Relaxed structures from a DFT study of an interstitial O2 molecule in amorphous In-Ga-Zn oxide (In:Ga:Zn = 4:1:1)

They can include metastable forms and reference structures, such as a clean host or a free molecule. Learned potentials proposed many of the starting structures, and made any amorphous part.

A periodic cell (Ga12In48O104Zn12, net moment 2 μB), relaxed in r2SCAN:
176
Lattice="13.1745 0 0 0 13.1745 0 0 0 13.1745" pbc="T T T"
O 7.015 9.484 0.068
In 7.736 0.383 0.195
In 10.248 3.756 0.251
Zn 3.616 8.709 0.296
In 5.646 11.082 0.326
O 1.171 12.746 0.438
Ga 2.869 0.222 0.466
Ga 10.94 7.168 0.499
O 7.792 6.599 0.572
O 12.746 7.236 0.718
O 1.375 3.442 0.779
O 4.871 7.165 0.827
Ga 10.702 10.695 0.84
Ga 6.576 7.943 0.885
O 6.222 1.835 1.115
In 0.531 5.417 1.216
O 2.093 9.735 1.239
O 12.61 10.373 1.156
Zn 12.971 2.516 1.328
O 3.488 1.672 1.437
O 8.965 1.677 1.365
O 4.039 12.245 1.358
O 11.199 12.454 1.379
O 3.818 4.717 1.553
O 6.982 12.292 1.742
O 11.964 4.283 1.758
O 4.769 9.759 1.842
O 9.195 4.35 1.987
In 0.43 8.653 2.126
In 0.005 12.352 2.119
Zn 5.345 0.377 2.179
In 7.545 3.057 2.182
Ga 2.859 3.217 2.189
O 10.197 7.238 2.185
O 9.66 10.2 2.324
O 1.551 6.756 2.381
Ga 3.211 10.847 2.369
In 10.452 0.826 2.489
In 5.09 5.964 2.597
In 8.395 6.306 2.624
O 12.634 1.181 2.69
O 6.768 7.757 2.751
Zn 8.292 11.483 2.963
O 1.787 11.998 3.149
O 6.786 4.934 3.172
Ga 10.3 8.755 3.278
O 1.439 3.259 3.443
In 10.773 4.296 3.521
O 12.088 8.839 3.58
In 5.54 9.255 3.723
O 4.108 3.292 3.846
O 4.2 7.468 3.782
O 10.326 2.291 4.009
Ga 2.311 7.135 3.958
O 9.526 12.78 4.027
O 4.887 0.441 4.061
O 7.165 2.441 4.168
O 1.542 8.78 4.151
O 3.951 10.841 4.196
O 6.985 10.77 4.307
In 13.032 2.11 4.547
O 9.362 5.537 4.489
Ga 5.356 2.189 4.604
O 9.193 8.347 4.664
In 2.753 12.909 4.768
O 12.351 4.059 4.88
In 2.502 3.796 5.138
In 8.838 1.408 5.224
O 2.709 5.846 5.16
In 7.668 4.638 5.342
Zn 2.462 9.975 5.31
Zn 12.674 8.634 5.385
O 12.535 0.314 5.541
In 5.806 12.134 5.476
In 10.869 12.154 5.625
O 1.772 1.438 5.665
In 4.666 6.717 5.719
O 6.064 8.421 5.696
In 7.972 9.556 5.846
O 5.847 5.139 6.133
Zn 9.725 7.018 6.1
O 7.223 0.36 6.223
O 11.791 10.364 6.192
O 1.649 11.643 6.201
Zn 12.187 5.246 6.324
O 5.18 2.407 6.421
O 11.69 7.171 6.381
O 4.139 12.986 6.478
O 8.399 3.06 6.553
O 9.245 11.071 6.561
O 9.9 0.475 6.845
O 0.968 8.669 6.866
O 3.679 9.856 6.876
Ga 0.501 0.566 7.084
O 2.65 3.677 7.159
O 8.43 5.813 7.159
O 6.575 10.866 7.187
O 3.676 7.229 7.398
In 3.462 1.802 7.455
O 0.59 5.515 7.515
O 9.046 8.523 7.457
In 0.238 10.589 7.505
In 6.819 2.087 7.621
In 5.482 9.098 7.679
In 3.166 11.746 7.802
In 8.163 12.402 7.811
O 12.745 2.038 7.857
O 11.3 4.745 8.018
Zn 6.313 5.457 8.007
Ga 2.596 8.644 8.036
In 12.918 7.349 8.221
In 10.321 10.057 8.159
O 12.677 12.465 8.203
O 2.015 0.457 8.281
In 9.323 4.256 8.262
In 2.632 5.505 8.258
In 11.007 0.984 8.503
O 6.449 7.404 8.575
In 13.084 3.889 8.798
O 12.185 9.357 8.819
O 1.937 10.306 8.838
O 6.964 3.73 8.99
O 7.103 0.597 9.092
O 9.81 11.968 9.148
O 9.604 2.403 9.192
O 4.573 5.366 9.156
O 1.748 7.374 9.171
In 8.518 7.463 9.158
O 4.19 1.88 9.448
O 4.278 8.976 9.443
O 4.061 12.184 9.684
O 1.659 4.435 9.846
O 9.252 5.661 9.991
O 7.467 10.582 10.041
O 9.792 9.06 10.139
Zn 13.019 12.221 10.118
In 5.144 3.71 10.306
In 5.196 7.207 10.332
O 6.279 10.582 10.299
In 2.472 0.632 10.378
O 12.401 6.976 10.371
In 5.505 0.314 10.544
O 11.687 0.583 10.491
In 3.149 10.435 10.584
In 8.181 2.296 10.679
O 12.126 3.782 10.736
Zn 11.124 5.511 10.738
In 11.846 9.019 10.95
O 1.563 11.951 10.996
O 7.514 7.692 11.07
In 1.362 7.156 11.192
In 10.195 12.327 11.207
O 0.956 1.823 11.258
Ga 12.276 2.064 11.408
O 6.187 2.17 11.386
O 12.007 11.125 11.425
O 5.847 5.483 11.55
O 0.795 9.108 11.585
O 8.967 0.71 11.744
O 3.513 7.387 11.7
In 1.71 3.679 11.78
In 8.002 5.711 11.865
O 3.806 3.656 12.008
In 8.678 9.254 11.99
O 3.721 0.698 12.068
O 8.557 3.717 12.188
O 6.364 12.499 12.159
O 4.041 10.245 12.366
O 1.646 5.651 12.569
O 10.421 5.76 12.61
In 0.774 10.848 12.704
O 9.377 11.164 12.73
In 3.983 5.624 12.795
O 10.609 8.809 12.85
Zn 4.802 2.24 12.986
O 11.624 2.207 13.107

A periodic cell (Ga12In48O104Zn12, net moment 2 μB), relaxed in HSE06:
176
Lattice="13.1745 0 0 0 13.1745 0 0 0 13.1745" pbc="T T T"
O 7.043 9.477 0.088
In 7.725 0.357 0.194
In 10.262 3.804 0.229
Zn 3.616 8.719 0.318
In 5.653 11.063 0.319
O 1.194 12.732 0.435
Ga 2.887 0.217 0.454
Ga 10.95 7.186 0.504
O 7.712 6.513 0.576
O 1.377 3.471 0.787
O 4.867 7.173 0.819
O 12.741 7.244 0.763
Ga 6.581 7.93 0.876
Ga 10.732 10.728 0.877
O 6.229 1.82 1.111
In 0.536 5.436 1.209
O 12.631 10.396 1.168
Zn 12.957 2.556 1.336
O 2.1 9.736 1.262
O 4.045 12.238 1.347
O 8.946 1.602 1.384
O 3.483 1.682 1.405
O 11.236 12.471 1.429
O 3.842 4.725 1.551
O 6.985 12.263 1.733
O 11.964 4.321 1.767
O 4.787 9.765 1.846
O 9.196 4.305 1.963
O 10.122 7.277 2.144
In 0.435 8.662 2.139
In 0.038 12.391 2.118
Zn 5.366 0.347 2.181
In 7.567 3.003 2.196
Ga 2.871 3.222 2.173
O 9.681 10.218 2.341
O 1.576 6.765 2.354
Ga 3.219 10.85 2.372
In 10.449 0.821 2.519
In 5.126 5.967 2.582
In 8.387 6.252 2.587
O 12.635 1.212 2.7
O 6.771 7.736 2.743
Zn 8.29 11.481 2.983
O 6.792 4.903 3.17
O 1.801 12.027 3.151
Ga 10.283 8.749 3.281
O 1.479 3.251 3.458
In 10.769 4.266 3.519
O 12.074 8.786 3.567
In 5.551 9.243 3.721
O 4.131 3.262 3.831
O 4.225 7.447 3.78
Ga 2.331 7.13 3.93
O 10.249 2.298 3.988
O 4.892 0.407 4.066
O 9.536 12.775 4.055
O 7.155 2.391 4.155
O 1.534 8.751 4.165
O 3.936 10.802 4.187
O 6.976 10.762 4.33
O 9.359 5.525 4.445
In 13.1 2.106 4.55
Ga 5.36 2.154 4.603
O 9.21 8.382 4.704
In 2.761 12.885 4.786
O 12.334 4.014 4.874
In 2.568 3.808 5.116
O 2.719 5.849 5.139
In 8.825 1.406 5.234
In 7.675 4.66 5.338
Zn 2.462 9.954 5.321
Zn 12.655 8.638 5.383
In 5.817 12.128 5.501
O 12.529 0.341 5.553
In 10.876 12.169 5.645
O 1.782 1.408 5.675
In 4.655 6.727 5.728
O 6.055 8.427 5.71
In 7.974 9.568 5.875
O 5.854 5.166 6.117
Zn 9.723 7.038 6.12
O 7.227 0.35 6.232
O 11.809 10.391 6.173
O 1.656 11.625 6.205
Zn 12.189 5.232 6.309
O 5.171 2.372 6.42
O 11.692 7.162 6.39
O 8.366 3.065 6.537
O 4.141 12.954 6.478
O 9.255 11.075 6.593
O 9.902 0.485 6.852
O 0.965 8.675 6.888
O 3.678 9.848 6.896
Ga 0.494 0.567 7.096
O 2.662 3.673 7.124
O 8.431 5.804 7.121
O 6.59 10.849 7.206
O 3.649 7.208 7.399
In 3.451 1.801 7.456
O 0.565 5.511 7.531
O 9.032 8.535 7.499
In 0.236 10.587 7.503
In 6.812 2.097 7.62
In 5.479 9.098 7.685
In 3.156 11.739 7.805
In 8.176 12.424 7.816
O 12.746 2.02 7.897
O 11.282 4.683 7.971
Zn 6.323 5.467 7.994
Ga 2.597 8.642 8.063
In 9.308 4.266 8.248
In 2.596 5.482 8.244
In 12.92 7.361 8.211
In 10.308 10.078 8.186
O 12.69 12.458 8.202
O 2.023 0.456 8.285
In 10.992 1.01 8.511
O 6.44 7.412 8.625
In 13.056 3.887 8.796
O 12.167 9.368 8.806
O 1.936 10.314 8.852
O 6.931 3.742 8.968
O 7.08 0.6 9.072
O 4.534 5.341 9.13
O 9.556 2.406 9.17
O 1.736 7.357 9.179
In 8.515 7.507 9.209
O 9.812 11.999 9.156
O 4.175 1.881 9.445
O 4.229 8.956 9.422
O 4.09 12.177 9.668
O 1.652 4.373 9.816
O 9.246 5.678 9.956
Zn 13.027 12.238 10.114
O 9.787 9.138 10.152
O 6.356 10.343 10.24
O 7.443 10.83 10.179
In 5.135 3.708 10.288
O 12.381 7 10.344
In 5.067 7.155 10.262
In 2.471 0.646 10.375
In 5.506 0.323 10.54
O 11.68 0.608 10.491
In 3.18 10.469 10.579
In 8.188 2.293 10.693
O 12.094 3.786 10.711
Zn 11.11 5.532 10.73
In 11.84 9.043 10.936
O 1.579 11.961 10.997
O 7.627 7.705 11.127
In 1.338 7.175 11.193
In 10.206 12.34 11.206
O 0.961 1.837 11.275
Ga 12.282 2.085 11.405
O 6.188 2.184 11.36
O 12.018 11.147 11.415
O 5.829 5.518 11.498
O 0.751 9.103 11.615
O 8.937 0.687 11.734
O 3.48 7.356 11.695
In 1.725 3.69 11.771
In 7.977 5.715 11.844
O 3.721 0.702 12.05
O 3.815 3.679 12.002
In 8.726 9.269 12.038
O 8.589 3.743 12.147
O 6.338 12.499 12.161
O 4.062 10.219 12.35
O 1.6 5.649 12.537
O 10.437 5.784 12.609
In 0.754 10.858 12.693
O 9.43 11.178 12.747
In 3.99 5.63 12.799
O 10.645 8.815 12.84
Zn 4.809 2.239 12.981
O 11.624 2.26 13.096

A periodic cell (Ga12In48O104Zn12, charge -1, net moment 1 μB), relaxed in r2SCAN:
176
Lattice="13.1745 0 0 0 13.1745 0 0 0 13.1745" pbc="T T T"
In 7.788 0.329 0.21
O 7.053 9.461 0.161
In 10.273 3.751 0.254
Zn 3.636 8.684 0.321
In 5.67 11.047 0.358
Ga 2.895 0.198 0.477
Ga 10.933 7.189 0.484
O 1.197 12.722 0.455
O 7.776 6.517 0.601
O 12.742 7.23 0.724
O 1.393 3.434 0.798
O 4.889 7.142 0.849
Ga 6.605 7.896 0.906
Ga 10.731 10.683 0.851
O 6.251 1.816 1.123
In 0.533 5.413 1.215
O 12.635 10.35 1.166
O 2.113 9.717 1.255
O 8.993 1.639 1.382
O 3.506 1.657 1.443
Zn 12.993 2.506 1.355
O 4.057 12.224 1.381
O 11.245 12.434 1.429
O 3.841 4.702 1.57
O 11.986 4.273 1.776
O 7.005 12.272 1.764
O 4.774 9.731 1.873
O 9.225 4.315 1.998
In 0.448 8.637 2.135
In 0.037 12.335 2.142
Zn 5.377 0.361 2.178
In 7.578 3.018 2.196
Ga 2.88 3.201 2.199
O 10.201 7.232 2.176
O 9.71 10.185 2.349
O 1.56 6.74 2.387
Ga 3.232 10.826 2.393
In 10.481 0.806 2.516
In 5.127 5.931 2.622
In 8.425 6.267 2.64
O 12.67 1.171 2.714
O 6.783 7.701 2.776
Zn 8.331 11.454 2.958
O 6.818 4.889 3.203
O 1.809 11.973 3.172
Ga 10.329 8.73 3.289
O 1.468 3.237 3.462
In 10.8 4.263 3.54
O 12.117 8.793 3.602
In 5.567 9.219 3.741
O 4.223 7.436 3.796
O 4.137 3.28 3.856
O 10.344 2.268 4.028
Ga 2.335 7.112 3.961
O 9.548 12.751 4.04
O 4.897 0.428 4.057
O 7.186 2.379 4.169
O 1.581 8.763 4.159
O 3.983 10.829 4.22
O 7.019 10.731 4.264
O 9.396 5.515 4.494
In 13.062 2.084 4.577
Ga 5.38 2.17 4.611
O 9.22 8.323 4.672
In 2.761 12.887 4.794
O 12.376 4.032 4.908
In 8.849 1.368 5.245
In 2.535 3.781 5.152
O 2.721 5.831 5.172
Zn 2.504 9.938 5.336
In 7.692 4.635 5.363
Zn 12.696 8.62 5.411
In 5.823 12.122 5.427
O 12.582 0.277 5.558
O 1.796 1.425 5.687
O 6.087 8.386 5.714
In 10.88 12.141 5.656
In 4.684 6.715 5.752
In 7.992 9.545 5.831
O 5.857 5.12 6.141
Zn 9.748 7.007 6.123
O 11.811 10.351 6.219
O 1.689 11.596 6.216
O 7.244 0.315 6.265
Zn 12.206 5.225 6.349
O 5.21 2.388 6.429
O 11.716 7.151 6.399
O 4.157 12.975 6.48
O 8.416 3.044 6.553
O 9.245 11.057 6.591
O 9.944 0.479 6.822
O 0.993 8.648 6.884
O 3.716 9.805 6.904
O 6.525 10.848 7.028
Ga 0.516 0.555 7.122
O 8.456 5.787 7.144
O 2.685 3.655 7.171
O 3.676 7.183 7.429
In 3.495 1.777 7.464
O 0.605 5.488 7.545
O 9.068 8.504 7.452
In 0.271 10.567 7.533
In 6.856 2.055 7.624
In 5.557 9.118 7.731
In 3.21 11.715 7.805
O 12.744 2.006 7.893
In 8.097 12.289 7.899
O 11.314 4.742 8.048
Zn 6.316 5.429 8.02
Ga 2.632 8.617 8.058
In 12.94 7.332 8.242
In 10.341 10.047 8.17
O 12.739 12.439 8.231
O 2.05 0.433 8.293
In 9.332 4.244 8.273
In 2.647 5.474 8.286
In 10.992 0.916 8.532
O 6.47 7.364 8.572
In 13.085 3.859 8.823
O 12.212 9.338 8.834
O 1.989 10.277 8.864
O 6.982 3.713 8.99
O 7.14 0.61 9.125
O 9.956 12.041 9.093
O 9.631 2.398 9.206
O 4.589 5.345 9.184
O 1.769 7.356 9.196
In 8.52 7.493 9.18
O 7.461 10.635 9.384
O 4.211 1.855 9.461
O 4.357 8.971 9.479
O 4.126 12.156 9.679
O 1.675 4.387 9.857
O 9.256 5.671 9.991
O 9.824 9.039 10.129
Zn 13.031 12.212 10.156
In 5.162 3.685 10.317
In 2.499 0.616 10.386
O 12.417 6.955 10.384
In 5.246 7.202 10.361
O 11.705 0.563 10.526
In 5.554 0.275 10.557
In 3.232 10.433 10.595
O 7.808 10.971 10.614
In 8.197 2.279 10.684
Zn 11.129 5.5 10.735
O 12.14 3.769 10.769
In 11.845 9.001 10.967
O 1.6 11.927 11.006
O 7.499 7.686 11.092
In 1.38 7.15 11.214
In 10.161 12.289 11.184
O 0.975 1.8 11.278
Ga 12.291 2.042 11.429
O 6.202 2.155 11.394
O 12.011 11.108 11.442
O 5.869 5.458 11.566
O 0.778 9.079 11.621
O 3.535 7.369 11.72
O 8.99 0.709 11.754
In 1.73 3.656 11.799
In 8.025 5.703 11.869
In 8.613 9.348 11.94
O 3.824 3.637 12.026
O 3.737 0.677 12.077
O 8.589 3.708 12.185
O 6.329 12.514 12.229
O 4.068 10.222 12.397
O 1.659 5.634 12.578
O 10.429 5.759 12.613
In 0.793 10.83 12.708
In 4.011 5.604 12.809
O 10.577 8.823 12.84
O 9.404 11.216 12.804
Zn 4.835 2.209 12.989
O 11.65 2.201 13.132

A periodic cell (Ga12In48O104Zn12, charge -1, net moment 1 μB), relaxed in HSE06:
176
Lattice="13.1745 0 0 0 13.1745 0 0 0 13.1745" pbc="T T T"
O 7.061 9.454 0.146
In 7.77 0.319 0.21
In 10.283 3.791 0.234
Zn 3.642 8.693 0.338
In 5.676 11.037 0.347
Ga 2.909 0.193 0.47
Ga 10.934 7.204 0.486
O 1.216 12.704 0.451
O 7.751 6.487 0.585
O 1.389 3.466 0.807
O 4.9 7.142 0.845
O 12.731 7.239 0.761
Ga 6.616 7.893 0.899
Ga 10.748 10.705 0.871
O 6.253 1.807 1.129
In 0.532 5.433 1.206
O 12.648 10.366 1.162
O 2.121 9.709 1.286
O 8.976 1.573 1.402
O 3.494 1.668 1.416
Zn 12.977 2.542 1.362
O 4.061 12.219 1.376
O 11.269 12.441 1.471
O 3.857 4.712 1.572
O 11.984 4.306 1.787
O 7.011 12.245 1.752
O 4.798 9.738 1.871
O 9.222 4.277 1.972
In 0.448 8.646 2.143
In 0.061 12.364 2.136
Zn 5.398 0.33 2.185
In 7.599 2.969 2.218
Ga 2.888 3.208 2.188
O 10.149 7.258 2.15
O 1.571 6.749 2.367
O 9.72 10.195 2.352
Ga 3.239 10.827 2.394
In 10.475 0.795 2.545
In 5.158 5.932 2.609
In 8.422 6.221 2.599
O 12.667 1.195 2.721
O 6.796 7.687 2.765
Zn 8.33 11.452 2.976
O 6.825 4.868 3.196
O 1.816 12 3.174
Ga 10.315 8.728 3.286
O 1.505 3.232 3.482
In 10.794 4.234 3.538
O 12.106 8.771 3.587
In 5.579 9.211 3.734
O 4.159 3.249 3.846
O 4.245 7.421 3.789
Ga 2.353 7.106 3.934
O 10.263 2.274 4.003
O 4.905 0.393 4.067
O 9.56 12.744 4.069
O 7.177 2.324 4.16
O 1.564 8.73 4.183
O 3.965 10.789 4.208
O 7.01 10.729 4.284
O 9.393 5.505 4.449
Ga 5.385 2.136 4.615
In 13.129 2.079 4.575
O 9.241 8.36 4.704
In 2.764 12.863 4.812
O 12.353 3.985 4.906
In 2.6 3.79 5.139
O 2.741 5.83 5.145
In 8.839 1.365 5.261
Zn 2.506 9.919 5.343
In 7.707 4.667 5.37
Zn 12.689 8.625 5.404
In 5.835 12.119 5.456
O 12.58 0.305 5.571
O 1.809 1.401 5.697
O 6.078 8.395 5.715
In 10.886 12.155 5.683
In 4.678 6.729 5.754
In 7.996 9.559 5.85
O 5.869 5.151 6.126
Zn 9.761 7.035 6.136
O 11.824 10.373 6.21
O 1.695 11.576 6.222
O 7.252 0.305 6.285
Zn 12.218 5.21 6.339
O 5.205 2.353 6.432
O 11.732 7.143 6.402
O 8.386 3.053 6.541
O 4.155 12.946 6.482
O 9.251 11.063 6.625
O 9.952 0.492 6.83
O 0.992 8.654 6.909
O 3.716 9.798 6.923
O 6.535 10.834 7.044
Ga 0.506 0.56 7.136
O 2.709 3.658 7.148
O 8.485 5.787 7.116
O 3.655 7.167 7.423
In 3.487 1.776 7.469
O 9.059 8.517 7.476
In 0.27 10.564 7.535
In 6.854 2.061 7.627
O 0.595 5.485 7.562
In 5.553 9.113 7.73
In 3.197 11.709 7.809
O 12.744 1.992 7.94
In 8.094 12.293 7.918
O 11.305 4.692 8.013
Zn 6.288 5.426 8.018
Ga 2.632 8.612 8.07
In 12.948 7.34 8.236
In 10.334 10.057 8.189
O 12.748 12.429 8.229
O 2.053 0.435 8.296
In 9.326 4.253 8.263
In 2.629 5.458 8.289
In 10.974 0.943 8.542
O 6.465 7.362 8.583
In 13.068 3.86 8.825
O 12.2 9.346 8.825
O 1.999 10.274 8.879
O 6.946 3.722 8.972
O 7.112 0.608 9.115
O 9.947 12.056 9.107
O 9.578 2.4 9.186
O 4.562 5.342 9.189
O 1.77 7.346 9.204
In 8.513 7.512 9.195
O 7.456 10.651 9.416
O 4.192 1.861 9.463
O 4.362 8.966 9.479
O 4.133 12.164 9.668
O 1.672 4.339 9.838
O 9.25 5.685 9.968
O 9.826 9.055 10.129
Zn 13.027 12.224 10.149
In 5.15 3.686 10.309
In 5.213 7.187 10.342
In 2.49 0.627 10.386
O 12.412 6.971 10.358
O 11.693 0.584 10.528
In 5.547 0.286 10.558
In 3.264 10.458 10.587
O 7.816 10.961 10.622
In 8.196 2.278 10.698
O 12.112 3.771 10.744
Zn 11.123 5.52 10.729
In 11.839 9.009 10.957
O 1.605 11.934 11.001
O 7.53 7.689 11.099
In 1.379 7.171 11.214
In 10.166 12.302 11.187
O 0.977 1.817 11.295
Ga 12.295 2.061 11.425
O 6.199 2.169 11.376
O 12.016 11.118 11.429
O 5.862 5.474 11.543
O 0.742 9.07 11.65
O 8.959 0.692 11.749
O 3.529 7.351 11.722
In 1.743 3.668 11.796
In 8.006 5.705 11.848
In 8.635 9.348 11.948
O 3.829 3.657 12.027
O 3.728 0.683 12.063
O 8.616 3.73 12.148
O 6.297 12.532 12.241
O 4.073 10.213 12.389
O 1.626 5.638 12.551
O 10.448 5.774 12.611
In 0.769 10.841 12.689
In 4.019 5.611 12.812
O 10.587 8.818 12.82
O 9.443 11.212 12.799
Zn 4.837 2.207 12.99
O 11.648 2.248 13.121

A periodic cell (Ga12In48O104Zn12, charge -2), relaxed in r2SCAN:
176
Lattice="13.1745 0 0 0 13.1745 0 0 0 13.1745" pbc="T T T"
O 7.052 9.452 0.147
In 7.92 0.138 0.231
In 10.301 3.817 0.228
Zn 3.625 8.683 0.318
In 5.657 11.032 0.352
Ga 2.899 0.196 0.489
Ga 10.913 7.247 0.468
O 1.199 12.722 0.467
O 7.725 6.48 0.601
O 12.729 7.241 0.679
O 1.381 3.451 0.805
O 4.876 7.146 0.848
Ga 6.596 7.894 0.9
Ga 10.722 10.697 0.884
O 6.231 1.8 1.14
In 0.527 5.432 1.211
O 12.647 10.354 1.169
O 2.124 9.721 1.264
O 8.97 1.54 1.423
O 3.477 1.661 1.447
Zn 12.986 2.519 1.355
O 4.064 12.223 1.389
O 11.285 12.427 1.494
O 3.832 4.713 1.579
O 11.979 4.304 1.769
O 7 12.213 1.804
O 4.785 9.724 1.872
O 9.223 4.28 1.981
O 10.145 7.23 2.136
In 0.456 8.637 2.1
Zn 5.422 0.332 2.178
In 7.586 2.97 2.169
Ga 2.878 3.209 2.202
In 0.066 12.339 2.177
O 1.577 6.76 2.36
O 9.746 10.19 2.407
Ga 3.248 10.823 2.401
In 10.507 0.809 2.544
In 5.129 5.934 2.626
In 8.404 6.235 2.625
O 12.7 1.194 2.722
O 6.781 7.695 2.771
Zn 8.357 11.45 3.002
O 6.81 4.871 3.197
O 1.839 11.982 3.185
Ga 10.33 8.692 3.293
O 1.476 3.282 3.471
In 10.795 4.268 3.536
O 12.122 8.599 3.538
In 5.588 9.223 3.747
O 4.227 7.447 3.795
O 4.147 3.271 3.854
Ga 2.338 7.123 3.947
O 10.353 2.282 4.031
O 4.914 0.417 4.06
O 9.556 12.757 4.057
O 7.197 2.375 4.166
O 1.578 8.77 4.167
O 4.005 10.815 4.22
O 7.042 10.722 4.291
O 9.38 5.502 4.479
In 13.091 2.12 4.578
Ga 5.392 2.162 4.605
O 9.217 8.301 4.673
In 2.779 12.906 4.809
O 12.371 4.056 4.904
In 8.859 1.363 5.245
In 2.569 3.789 5.163
O 2.721 5.841 5.159
Zn 12.739 8.621 5.345
Zn 2.511 9.955 5.334
In 7.674 4.622 5.355
In 5.836 12.12 5.438
O 12.625 0.334 5.565
O 1.854 1.469 5.688
O 6.091 8.397 5.725
In 10.914 12.14 5.667
In 4.681 6.747 5.762
In 8.028 9.543 5.851
O 12.018 10.425 5.904
O 5.831 5.125 6.119
Zn 9.755 6.998 6.128
O 1.719 11.606 6.209
O 7.271 0.295 6.281
O 5.226 2.38 6.425
Zn 12.198 5.235 6.353
O 11.725 7.158 6.373
O 4.176 12.974 6.499
O 8.403 3.036 6.55
O 9.327 11.02 6.624
O 9.996 0.51 6.785
O 0.982 8.655 6.889
O 3.723 9.809 6.913
O 6.536 10.855 7.031
Ga 0.513 0.59 7.139
O 8.441 5.769 7.129
O 2.705 3.678 7.186
O 3.646 7.186 7.427
In 3.502 1.786 7.465
O 9.06 8.446 7.45
In 0.209 10.581 7.477
In 6.865 2.024 7.634
O 0.584 5.5 7.56
In 5.575 9.146 7.753
In 3.191 11.721 7.812
O 12.747 2.033 7.93
In 8.095 12.249 7.929
Zn 6.263 5.399 8.008
Ga 2.613 8.634 8.042
O 11.288 4.755 8.054
In 12.912 7.371 8.218
O 12.751 12.453 8.211
O 2.048 0.451 8.291
In 9.308 4.229 8.262
In 2.622 5.492 8.293
In 10.115 10.037 8.404
In 10.984 0.933 8.54
O 6.428 7.339 8.548
O 12.115 9.39 8.774
In 13.059 3.891 8.852
O 1.958 10.285 8.852
O 6.941 3.705 8.973
O 10.038 12.149 9.048
O 7.114 0.572 9.131
O 9.579 2.388 9.2
O 4.558 5.344 9.194
O 1.749 7.383 9.19
In 8.468 7.444 9.167
O 7.936 10.466 9.222
O 4.187 1.853 9.468
O 4.364 8.987 9.489
O 4.1 12.156 9.698
O 1.642 4.44 9.891
O 9.212 5.632 9.988
Zn 12.972 12.215 10.144
O 9.883 8.8 10.208
In 5.134 3.673 10.312
In 2.486 0.614 10.39
O 12.429 6.957 10.365
In 5.239 7.206 10.363
O 11.689 0.567 10.544
In 5.56 0.244 10.585
In 3.189 10.423 10.591
O 8.098 10.982 10.594
In 8.183 2.285 10.721
Zn 11.095 5.535 10.703
O 12.091 3.78 10.785
In 11.872 8.992 10.964
O 1.554 11.934 10.997
O 7.441 7.678 11.08
In 10.053 12.243 11.146
In 1.38 7.136 11.2
O 0.961 1.818 11.273
Ga 12.271 2.043 11.432
O 6.183 2.156 11.38
O 11.953 11.092 11.425
O 5.847 5.439 11.562
O 0.794 9.087 11.616
O 3.528 7.364 11.715
O 9.001 0.727 11.755
In 1.729 3.657 11.814
In 7.993 5.703 11.864
In 8.587 9.388 11.895
O 3.817 3.625 12.042
O 3.727 0.668 12.08
O 8.588 3.721 12.206
O 6.322 12.528 12.28
O 4.043 10.224 12.391
O 1.662 5.642 12.586
O 10.406 5.821 12.586
In 0.761 10.853 12.7
In 4.01 5.599 12.812
O 10.553 8.918 12.885
O 9.355 11.348 12.939
Zn 4.854 2.19 12.995
O 11.639 2.228 13.141
